Relaxed crystal structures

Zr2TiSnO8 (P2), relaxed in r2SCAN:
{"group": "P2", "cell": {"a": 4.824, "b": 5.693, "c": 5.15, "beta": 90.73}, "sites": [["Zr", "1a", 0, 0, 0], ["Zr", "1d", 0.5, 0.1359, 0.5], ["Ti", "1b", 0, 0.6456, 0.5], ["Sn", "1c", 0.5, 0.5064, 0], ["O", "2e", 0.2189, 0.9277, 0.6696], ["O", "2e", 0.2297, 0.7189, 0.1882], ["O", "2e", 0.2558, 0.4471, 0.6658], ["O", "2e", 0.2825, 0.2262, 0.1675]]}

Zr2TiSiO8 (P2), relaxed in r2SCAN:
{"group": "P2", "cell": {"a": 4.618, "b": 5.518, "c": 5.012, "beta": 88.97}, "sites": [["Zr", "1a", 0, 0, 0], ["Zr", "1d", 0.5, 0.1703, 0.5], ["Ti", "1b", 0, 0.6475, 0.5], ["Si", "1c", 0.5, 0.503, 0], ["O", "2e", 0.2098, 0.936, 0.6511], ["O", "2e", 0.2608, 0.7088, 0.1623], ["O", "2e", 0.2703, 0.4686, 0.7], ["O", "2e", 0.2872, 0.2561, 0.1547]]}

HfZr2SnO8 (P2), relaxed in r2SCAN:
{"group": "P2", "cell": {"a": 4.93, "b": 5.718, "c": 5.219, "beta": 89.45}, "sites": [["Zr", "1a", 0, 0, 0], ["Zr", "1d", 0.5, 0.1301, 0.5], ["Hf", "1b", 0, 0.632, 0.5], ["Sn", "1c", 0.5, 0.4929, 0], ["O", "2e", 0.2182, 0.9213, 0.6711], ["O", "2e", 0.2334, 0.7144, 0.1745], ["O", "2e", 0.2726, 0.4242, 0.6789], ["O", "2e", 0.2749, 0.2177, 0.1768]]}

Zr2TiGeO8 (P2), relaxed in r2SCAN:
{"group": "P2", "cell": {"a": 4.701, "b": 5.583, "c": 5.067, "beta": 89.47}, "sites": [["Zr", "1a", 0, 0, 0], ["Zr", "1d", 0.5, 0.1546, 0.5], ["Ti", "1b", 0, 0.6449, 0.5], ["Ge", "1c", 0.5, 0.5027, 0], ["O", "2e", 0.2112, 0.9309, 0.6576], ["O", "2e", 0.2496, 0.7115, 0.1724], ["O", "2e", 0.2634, 0.4576, 0.6864], ["O", "2e", 0.285, 0.2421, 0.1608]]}

PbZr2TiO8 (P2), relaxed in r2SCAN:
{"group": "P2", "cell": {"a": 4.916, "b": 5.725, "c": 5.191, "beta": 91.4}, "sites": [["Zr", "1a", 0, 0, 0], ["Zr", "1d", 0.5, 0.1159, 0.5], ["Ti", "1b", 0, 0.6353, 0.5], ["Pb", "1c", 0.5, 0.5109, 0], ["O", "2e", 0.224, 0.9166, 0.6798], ["O", "2e", 0.219, 0.7207, 0.1995], ["O", "2e", 0.2494, 0.4306, 0.6542], ["O", "2e", 0.2819, 0.213, 0.1736]]}
